Relaxed structures: W(110) on MgTiO3(0001) (ilmenite structure)

The metal film is strained to fit the substrate, and the learned potential PET-MAD placed it. DFT then relaxed the substrate's upper half and the film's two nearest planes, with the rest of the film rigid.

The substrate's slab alone (16 Mg, 48 O and 16 Ti atoms), relaxed in r2SCAN+rVV10:
80
Lattice="-2.5216 4.3676 0 -15.1299 -8.7353 0 0 0 26.9836" pbc="T T F"
Mg -15.133 -2.914 5.5
Mg -10.089 -2.914 5.5
Mg -7.568 1.453 5.5
Mg -2.524 1.453 5.5
O -14.473 -7.234 5.789
O -16.682 -5.693 5.79
O -11.639 -5.693 5.79
O -14.241 -4.55 5.789
O -9.198 -4.55 5.789
O -11.951 -2.867 5.789
O -6.908 -2.867 5.789
O -9.117 -1.325 5.79
O -4.074 -1.325 5.79
O -6.676 -0.183 5.789
O -1.633 -0.183 5.789
O -4.386 1.501 5.789
Ti -12.61 -4.37 6.62
Ti -10.088 -0.002 6.62
Ti -5.045 -0.002 6.62
Ti -2.523 4.366 6.62
Ti -15.131 -5.825 7.114
Ti -10.088 -5.825 7.114
Ti -7.566 -1.457 7.114
Ti -2.523 -1.457 7.114
O -15.851 -7.343 7.987
O -13.457 -5.69 7.987
O -16.085 -4.442 7.987
O -11.042 -4.442 7.987
O -13.329 -2.975 7.987
O -8.286 -2.975 7.987
O -10.935 -1.322 7.987
O -5.892 -1.322 7.987
O -8.52 -0.074 7.987
O -3.477 -0.074 7.987
O -5.765 1.392 7.987
O -3.37 3.046 7.987
Mg -12.608 -7.279 8.915
Mg -10.087 -2.912 8.915
Mg -5.043 -2.912 8.915
Mg -2.522 1.456 8.915
Mg -12.609 -4.368 9.464
Mg -7.566 -4.368 9.464
Mg -5.044 0 9.464
Mg -0.001 0 9.464
O -14.178 -7.209 10.415
O -11.763 -5.957 10.414
O -14.408 -4.306 10.415
O -9.364 -4.306 10.415
O -11.656 -2.841 10.415
O -6.613 -2.841 10.415
O -9.242 -1.589 10.414
O -4.198 -1.589 10.414
O -6.843 0.061 10.415
O -1.799 0.061 10.415
O -4.091 1.526 10.415
O -1.677 2.779 10.414
Ti -15.131 -5.824 11.287
Ti -10.087 -5.824 11.287
Ti -7.566 -1.456 11.287
Ti -2.523 -1.456 11.287
Ti -12.609 -7.28 11.784
Ti -10.088 -2.912 11.784
Ti -5.044 -2.913 11.784
Ti -2.523 1.455 11.784
O -16.021 -7.099 12.611
O -13.582 -5.958 12.611
O -15.79 -4.416 12.611
O -10.747 -4.416 12.611
O -13.5 -2.732 12.611
O -8.456 -2.732 12.611
O -11.06 -1.59 12.611
O -6.017 -1.59 12.611
O -8.225 -0.048 12.611
O -3.182 -0.048 12.611
O -5.935 1.636 12.611
O -3.495 2.778 12.611
Mg -12.609 -4.368 12.899
Mg -7.566 -4.368 12.899
Mg -5.044 -0.001 12.899
Mg -0.001 -0.001 12.899

The strained film alone (52 W atoms), relaxed in r2SCAN+rVV10:
52
Lattice="-2.5216 4.3676 0 -15.1299 -8.7353 0 0 0 26.9836" pbc="T T F"
W -14.604 -6.912 15.109
W -16.931 -5.568 15.109
W -12.47 -5.232 15.109
W -14.798 -3.888 15.109
W -10.336 -3.552 15.109
W -5.875 -3.216 15.109
W -12.664 -2.208 15.109
W -8.203 -1.872 15.109
W -3.741 -1.536 15.109
W -10.53 -0.529 15.109
W -6.069 -0.193 15.109
W -1.608 0.143 15.109
W -3.935 1.487 15.109
W -12.373 -6.746 17.309
W -14.701 -5.403 17.309
W -10.239 -5.067 17.309
W -17.028 -4.059 17.309
W -12.567 -3.723 17.309
W -8.106 -3.387 17.309
W -10.433 -2.043 17.309
W -5.972 -1.707 17.309
W -8.3 -0.363 17.309
W -3.838 -0.027 17.309
W -6.166 1.317 17.309
W -1.704 1.653 17.309
W -4.032 2.997 17.309
W -14.604 -6.915 19.588
W -16.931 -5.571 19.588
W -12.47 -5.235 19.588
W -14.798 -3.891 19.588
W -10.336 -3.555 19.588
W -5.875 -3.219 19.588
W -12.664 -2.211 19.588
W -8.203 -1.875 19.588
W -3.741 -1.539 19.588
W -10.53 -0.531 19.588
W -6.069 -0.195 19.588
W -1.607 0.141 19.588
W -3.935 1.485 19.588
W -12.373 -6.747 21.824
W -14.701 -5.403 21.824
W -10.239 -5.067 21.824
W -17.028 -4.059 21.824
W -12.567 -3.723 21.824
W -8.106 -3.387 21.824
W -10.433 -2.043 21.824
W -5.972 -1.707 21.824
W -8.3 -0.363 21.824
W -3.838 -0.027 21.824
W -6.166 1.317 21.824
W -1.704 1.653 21.824
W -4.032 2.997 21.824
